Relaxed structures: Fm-3m Au(100) on Pnma ZrGe(001)

10 cells of Au(100) on 3 of ZrGe(001), with [001] along [1-10]; the film is strained by +1.2% and −3.1% in the plane and +1.4% along its normal. The learned potential PET-MAD placed the film on the substrate, for up to three pairs of terminations. DFT then relaxed up to 6 Å on each side of the interface, with the rest of the substrate held and the rest of the film rigid, and the same atoms of each slab alone.

The interface (Au60Ge30Zr30), relaxed in r2SCAN+rVV10:
120
Lattice="3.9027 7.0806 0 -7.8054 7.0806 0 0 0 38.4" pbc="T T F"
Zr 0.978 2.118 7.042
Ge -4.874 7.364 6.967
Ge -0.971 7.364 6.967
Ge 2.931 7.364 6.967
Zr -2.925 9.199 7.042
Zr 0.978 9.199 7.042
Ge -0.97 3.96 7.568
Ge -4.873 11.041 7.568
Ge -0.97 11.041 7.568
Zr -2.924 5.829 8.143
Zr 0.979 5.829 8.143
Zr -2.924 12.91 8.143
Zr -0.973 1.296 9.582
Ge -2.927 3.258 9.627
Ge 0.976 3.258 9.627
Zr -4.876 8.376 9.582
Zr -0.973 8.376 9.582
Ge -2.927 10.338 9.627
Ge -6.826 6.761 10.73
Ge -2.923 6.761 10.73
Ge 0.979 6.761 10.73
Zr -4.876 4.811 10.83
Zr -0.973 4.811 10.83
Zr -4.876 11.891 10.83
Zr 0.976 2.291 12.246
Zr -2.927 9.371 12.246
Zr 0.976 9.371 12.246
Ge -4.878 7.423 12.361
Ge -0.976 7.423 12.361
Ge 2.927 7.423 12.361
Ge -0.976 3.882 13.418
Ge -4.878 10.963 13.418
Ge -0.976 10.963 13.418
Zr -2.927 5.831 13.533
Zr 0.976 5.831 13.533
Zr -2.927 12.911 13.533
Zr -0.989 8.364 14.944
Zr -0.983 1.284 14.964
Zr -4.895 8.364 14.951
Ge -2.935 3.216 15.11
Ge 0.965 3.242 15.09
Ge -2.942 10.305 15.092
Ge -6.857 6.785 16.123
Ge -2.941 6.78 16.102
Ge 0.98 6.781 16.107
Zr -4.898 4.841 16.21
Zr -4.888 11.921 16.239
Zr -1 4.838 16.257
Zr 1.006 2.317 17.681
Zr -2.954 9.423 17.703
Zr 0.928 9.39 17.727
Ge -4.869 7.412 17.767
Ge -1.019 7.471 17.78
Ge 2.901 7.512 17.924
Zr 0.902 5.827 18.836
Ge -1.026 10.998 18.79
Ge -0.934 3.747 18.906
Zr -2.878 5.776 18.867
Ge -4.928 11.01 18.888
Zr -2.98 12.957 18.911
Au -4.862 8.729 20.083
Au -1.385 7.965 20.37
Au 0.208 1.681 20.533
Au -3.291 3.561 20.72
Au 1.425 7.979 20.704
Au -2.626 10.468 20.728
Au -0.789 5.159 21.011
Au 2.66 5.432 21.011
Au -3.67 6.615 21.356
Au -6.365 6.189 21.537
Au -1.385 2.962 22.819
Au 1.249 3.751 22.802
Au 0.688 6.427 23.018
Au 3.348 7.363 23.035
Au -5.533 8.329 22.956
Au -2.769 8.675 22.984
Au -0.077 9.077 22.975
Au -4.703 4.679 23.09
Au -3.74 11.33 23.159
Au -2.055 5.716 23.346
Au -6.53 6.169 25.004
Au 0.457 1.907 25.08
Au 2.455 5.438 25.122
Au -3.885 6.878 25.083
Au 1.649 8.223 25.123
Au -3.023 3.904 25.199
Au -0.253 4.666 25.168
Au -1.096 7.559 25.166
Au -4.636 9.678 25.193
Au -1.899 10.35 25.181
Au -1.286 2.931 27.208
Au 1.445 3.639 27.208
Au -4.799 5.055 27.208
Au -2.067 5.763 27.208
Au 0.665 6.471 27.208
Au 3.397 7.179 27.208
Au -5.579 7.887 27.208
Au -2.848 8.595 27.208
Au -0.116 9.303 27.208
Au -3.628 11.427 27.208
Au 0.466 1.863 29.308
Au -3.047 3.987 29.308
Au -0.315 4.695 29.308
Au 2.417 5.403 29.308
Au -6.559 6.111 29.308
Au -3.827 6.819 29.308
Au -1.095 7.527 29.308
Au 1.637 8.235 29.308
Au -4.608 9.651 29.308
Au -1.876 10.36 29.308
Au -1.29 2.927 31.385
Au 1.442 3.635 31.385
Au -4.802 5.051 31.385
Au -2.07 5.759 31.385
Au 0.662 6.467 31.385
Au 3.393 7.175 31.385
Au -5.583 7.883 31.385
Au -2.851 8.591 31.385
Au -0.119 9.299 31.385
Au -3.631 11.423 31.385

The strained slab of Fm-3m Au(100) alone (Au60), relaxed in r2SCAN+rVV10:
60
Lattice="3.9027 7.0806 0 -7.8054 7.0806 0 0 0 24" pbc="T T F"
Au 0.474 1.873 6.859
Au -3.039 3.998 6.858
Au -0.307 4.706 6.859
Au 2.425 5.413 6.859
Au -6.551 6.12 6.858
Au -3.819 6.83 6.858
Au -1.088 7.539 6.858
Au 1.644 8.246 6.859
Au -4.6 9.662 6.858
Au -1.868 10.369 6.858
Au -1.284 2.935 8.916
Au 1.447 3.643 8.916
Au -4.797 5.059 8.916
Au -2.065 5.768 8.916
Au 0.667 6.476 8.916
Au 3.399 7.183 8.915
Au -5.578 7.891 8.915
Au -2.846 8.6 8.916
Au -0.114 9.308 8.916
Au -3.626 11.432 8.916
Au 0.468 1.873 10.97
Au -3.044 3.997 10.971
Au -0.312 4.705 10.97
Au 2.419 5.414 10.97
Au -6.557 6.122 10.97
Au -3.825 6.83 10.97
Au -1.093 7.537 10.971
Au 1.639 8.246 10.97
Au -4.606 9.662 10.97
Au -1.874 10.37 10.971
Au -1.292 2.935 13.044
Au 1.44 3.643 13.044
Au -4.804 5.059 13.044
Au -2.072 5.767 13.044
Au 0.66 6.475 13.044
Au 3.392 7.183 13.044
Au -5.585 7.891 13.044
Au -2.853 8.599 13.044
Au -0.121 9.307 13.044
Au -3.633 11.431 13.044
Au 0.461 1.867 15.144
Au -3.052 3.991 15.144
Au -0.32 4.699 15.144
Au 2.412 5.407 15.144
Au -6.564 6.115 15.144
Au -3.832 6.823 15.144
Au -1.1 7.531 15.144
Au 1.631 8.239 15.144
Au -4.613 9.655 15.144
Au -1.881 10.364 15.144
Au -1.295 2.931 17.221
Au 1.437 3.639 17.221
Au -4.807 5.055 17.221
Au -2.075 5.763 17.221
Au 0.656 6.471 17.221
Au 3.388 7.179 17.221
Au -5.588 7.887 17.221
Au -2.856 8.595 17.221
Au -0.124 9.303 17.221
Au -3.637 11.428 17.221
